Relaxed structures from a DFT study of the reaction SbH3(g) → SbH2* + H* (dissociative adsorption) at the two atoms of one dimer (bare Si and bare Si) on otherwise H-covered Si(001)-2×1

They can include metastable forms and reference structures, such as a clean host or a free molecule. Learned potentials proposed many of the starting structures, and made any amorphous part.

A slab (H49SbSi112), relaxed in r2SCAN+rVV10 with the first 64 atoms held:
162
Lattice="15.3748 0 0 0 15.3748 0 0 0 25" pbc="T T F"
H 1.922 0.789 6
H 5.766 0.789 6
H 9.609 0.789 6
H 13.453 0.789 6
H 1.922 3.055 6
H 5.766 3.055 6
H 9.609 3.055 6
H 13.453 3.055 6
H 1.922 4.633 6
H 5.766 4.633 6
H 9.609 4.633 6
H 13.453 4.633 6
H 1.922 6.899 6
H 5.766 6.899 6
H 9.609 6.899 6
H 13.453 6.899 6
H 1.922 8.476 6
H 5.766 8.476 6
H 9.609 8.476 6
H 13.453 8.476 6
H 1.922 10.742 6
H 5.766 10.742 6
H 9.609 10.742 6
H 13.453 10.742 6
H 1.922 12.32 6
H 5.766 12.32 6
H 9.609 12.32 6
H 13.453 12.32 6
H 1.922 14.586 6
H 5.766 14.586 6
H 9.609 14.586 6
H 13.453 14.586 6
Si 1.922 1.922 6.968
Si 5.766 1.922 6.968
Si 9.609 1.922 6.968
Si 13.453 1.922 6.968
Si 1.922 5.766 6.968
Si 5.766 5.766 6.968
Si 9.609 5.766 6.968
Si 13.453 5.766 6.968
Si 1.922 9.609 6.968
Si 5.766 9.609 6.968
Si 9.609 9.609 6.968
Si 13.453 9.609 6.968
Si 1.922 13.453 6.968
Si 5.766 13.453 6.968
Si 9.609 13.453 6.968
Si 13.453 13.453 6.968
Si 0 1.922 8.327
Si 3.844 1.922 8.327
Si 7.687 1.922 8.327
Si 11.531 1.922 8.327
Si 0 5.766 8.327
Si 3.844 5.766 8.327
Si 7.687 5.766 8.327
Si 11.531 5.766 8.327
Si 0 9.609 8.327
Si 3.844 9.609 8.327
Si 7.687 9.609 8.327
Si 11.531 9.609 8.327
Si 0 13.453 8.327
Si 3.844 13.453 8.327
Si 7.687 13.453 8.327
Si 11.531 13.453 8.327
Si 3.878 0 9.686
Si 7.656 0 9.685
Si 11.564 0 9.684
Si 15.343 0 9.683
Si 3.875 3.844 9.685
Si 7.651 3.842 9.681
Si 11.565 3.842 9.681
Si 15.337 3.846 9.688
Si 3.876 7.687 9.684
Si 7.661 7.687 9.684
Si 11.569 7.687 9.683
Si 15.34 7.687 9.685
Si 3.874 11.531 9.684
Si 7.651 11.533 9.681
Si 11.565 11.533 9.682
Si 15.337 11.53 9.687
Si 9.607 3.833 10.946
Si 9.606 11.54 10.947
Si 1.923 0 10.959
Si 9.61 -0.001 10.961
Si 1.92 3.845 10.959
Si 1.922 7.687 10.959
Si 9.616 7.686 10.959
Si 1.92 11.531 10.958
Si 5.768 0 11.129
Si 13.455 0 11.124
Si 5.766 3.843 11.127
Si 13.447 3.85 11.134
Si 5.769 7.687 11.12
Si 13.455 7.687 11.131
Si 5.765 11.533 11.126
Si 13.447 11.525 11.133
Si 1.922 1.923 12.275
Si 9.613 1.922 12.273
Si 1.92 5.766 12.277
Si 9.647 5.753 12.26
Si 1.919 9.609 12.275
Si 9.647 9.619 12.261
Si 1.922 13.453 12.275
Si 9.612 13.451 12.274
Si 5.769 1.923 12.532
Si 13.453 1.922 12.525
Si 5.766 5.771 12.526
Si 13.431 5.772 12.542
Si 5.764 9.605 12.523
Si 13.431 9.604 12.541
Si 5.768 13.452 12.532
Si 13.452 13.453 12.524
Si 7.812 5.736 13.743
Si 7.809 9.636 13.742
Si 0.109 1.923 13.767
Si 3.735 1.922 13.769
Si 7.803 1.924 13.771
Si 11.426 1.928 13.767
Si 0.1 5.765 13.764
Si 3.736 5.766 13.774
Si 11.406 5.835 13.804
Si 11.406 9.54 13.804
Si 0.099 9.611 13.762
Si 3.734 9.612 13.771
Si 7.802 13.449 13.772
Si 11.425 13.447 13.767
Si 0.108 13.453 13.767
Si 3.735 13.454 13.768
Si 8.728 7.686 14.675
Si 0.716 0 14.986
Si 3.125 0.001 14.988
Si 8.414 0 14.989
Si 10.822 0 14.983
Si 0.714 3.847 14.986
Si 3.123 3.843 14.989
Si 8.44 3.84 14.989
Si 10.847 3.865 14.979
Si 0.699 7.689 14.981
Si 3.102 7.69 14.978
Si 0.714 11.53 14.985
Si 3.122 11.533 14.989
Si 8.439 11.531 14.988
Si 10.847 11.509 14.978
Si 11.017 7.688 15.263
H 8.043 7.763 16.334
H 0.183 0 16.381
H 3.66 0 16.382
H 7.879 0 16.383
H 11.355 0 16.377
H 0.184 3.845 16.383
H 3.659 3.846 16.384
H 11.36 3.841 16.382
H 7.884 3.867 16.376
H 0.18 7.688 16.38
H 3.604 7.697 16.387
H 0.182 11.531 16.381
H 3.659 11.53 16.383
H 7.884 11.5 16.377
H 11.359 11.533 16.381
H 6.07 6.275 16.545
Sb 6.612 7.645 17.413
H 7.548 6.642 18.442

A slab (H49SbSi112), relaxed in r2SCAN+rVV10 with the first 64 atoms held:
162
Lattice="15.3748 0 0 0 15.3748 0 0 0 25" pbc="T T F"
H 1.922 0.789 6
H 5.766 0.789 6
H 9.609 0.789 6
H 13.453 0.789 6
H 1.922 3.055 6
H 5.766 3.055 6
H 9.609 3.055 6
H 13.453 3.055 6
H 1.922 4.633 6
H 5.766 4.633 6
H 9.609 4.633 6
H 13.453 4.633 6
H 1.922 6.899 6
H 5.766 6.899 6
H 9.609 6.899 6
H 13.453 6.899 6
H 1.922 8.476 6
H 5.766 8.476 6
H 9.609 8.476 6
H 13.453 8.476 6
H 1.922 10.742 6
H 5.766 10.742 6
H 9.609 10.742 6
H 13.453 10.742 6
H 1.922 12.32 6
H 5.766 12.32 6
H 9.609 12.32 6
H 13.453 12.32 6
H 1.922 14.586 6
H 5.766 14.586 6
H 9.609 14.586 6
H 13.453 14.586 6
Si 1.922 1.922 6.968
Si 5.766 1.922 6.968
Si 9.609 1.922 6.968
Si 13.453 1.922 6.968
Si 1.922 5.766 6.968
Si 5.766 5.766 6.968
Si 9.609 5.766 6.968
Si 13.453 5.766 6.968
Si 1.922 9.609 6.968
Si 5.766 9.609 6.968
Si 9.609 9.609 6.968
Si 13.453 9.609 6.968
Si 1.922 13.453 6.968
Si 5.766 13.453 6.968
Si 9.609 13.453 6.968
Si 13.453 13.453 6.968
Si 0 1.922 8.327
Si 3.844 1.922 8.327
Si 7.687 1.922 8.327
Si 11.531 1.922 8.327
Si 0 5.766 8.327
Si 3.844 5.766 8.327
Si 7.687 5.766 8.327
Si 11.531 5.766 8.327
Si 0 9.609 8.327
Si 3.844 9.609 8.327
Si 7.687 9.609 8.327
Si 11.531 9.609 8.327
Si 0 13.453 8.327
Si 3.844 13.453 8.327
Si 7.687 13.453 8.327
Si 11.531 13.453 8.327
Si 3.877 0 9.683
Si 7.654 0 9.684
Si 11.562 0 9.685
Si 15.341 0 9.685
Si 3.882 3.845 9.687
Si 7.652 3.843 9.683
Si 11.564 3.843 9.682
Si 15.344 3.843 9.684
Si 3.88 7.687 9.685
Si 7.65 7.687 9.684
Si 11.558 7.687 9.683
Si 15.344 7.687 9.683
Si 3.882 11.53 9.687
Si 7.652 11.532 9.683
Si 11.564 11.532 9.682
Si 15.344 11.531 9.684
Si 1.922 0 10.958
Si 9.608 0 10.96
Si 1.924 3.844 10.958
Si 9.608 3.838 10.952
Si 1.924 7.687 10.957
Si 9.605 7.687 10.959
Si 1.925 11.53 10.958
Si 9.608 11.536 10.952
Si 5.764 0 11.125
Si 13.45 0 11.127
Si 13.453 3.84 11.122
Si 5.77 3.852 11.135
Si 5.764 7.687 11.132
Si 13.451 7.687 11.117
Si 5.77 11.523 11.135
Si 13.453 11.534 11.122
Si 1.922 1.922 12.274
Si 9.604 1.922 12.274
Si 1.927 5.766 12.275
Si 9.569 5.759 12.266
Si 1.927 9.608 12.275
Si 9.569 9.616 12.267
Si 1.923 13.453 12.274
Si 9.604 13.452 12.275
Si 5.767 1.923 12.525
Si 13.451 1.923 12.529
Si 5.788 5.772 12.543
Si 13.458 5.767 12.517
Si 5.789 9.602 12.544
Si 13.458 9.607 12.517
Si 5.767 13.452 12.525
Si 13.451 13.452 12.53
Si 11.413 5.735 13.73
Si 11.413 9.641 13.731
Si 0.109 1.921 13.767
Si 3.735 1.923 13.766
Si 7.793 1.929 13.77
Si 11.417 1.922 13.768
Si 0.11 5.764 13.766
Si 3.743 5.768 13.766
Si 7.809 5.849 13.809
Si 7.809 9.524 13.811
Si 0.11 9.611 13.765
Si 3.743 9.607 13.766
Si 7.793 13.445 13.77
Si 0.109 13.454 13.766
Si 3.736 13.453 13.767
Si 11.417 13.453 13.769
Si 10.557 7.689 14.731
Si 0.719 0 14.986
Si 3.127 0 14.985
Si 8.397 0 14.984
Si 10.805 0 14.988
Si 0.72 3.843 14.985
Si 3.129 3.847 14.985
Si 10.782 3.842 14.979
Si 8.372 3.872 14.973
Si 0.722 7.688 14.98
Si 3.131 7.687 14.988
Si 0.722 11.532 14.984
Si 3.13 11.528 14.984
Si 8.373 11.502 14.974
Si 10.782 11.534 14.98
Si 8.218 7.686 15.29
H 0.183 0 16.381
H 3.659 0 16.381
H 7.867 0 16.38
H 11.342 0.001 16.382
H 0.182 3.847 16.379
H 3.659 3.844 16.381
H 7.874 3.849 16.382
H 11.339 3.869 16.368
H 0.184 7.687 16.376
H 3.653 7.688 16.386
H 0.186 11.53 16.379
H 3.659 11.531 16.381
H 7.872 11.527 16.382
H 11.337 11.504 16.37
Sb 11.503 7.664 17.185
H 13.15 7.674 17.611
H 10.996 6.337 18.098
H 10.956 8.904 18.194
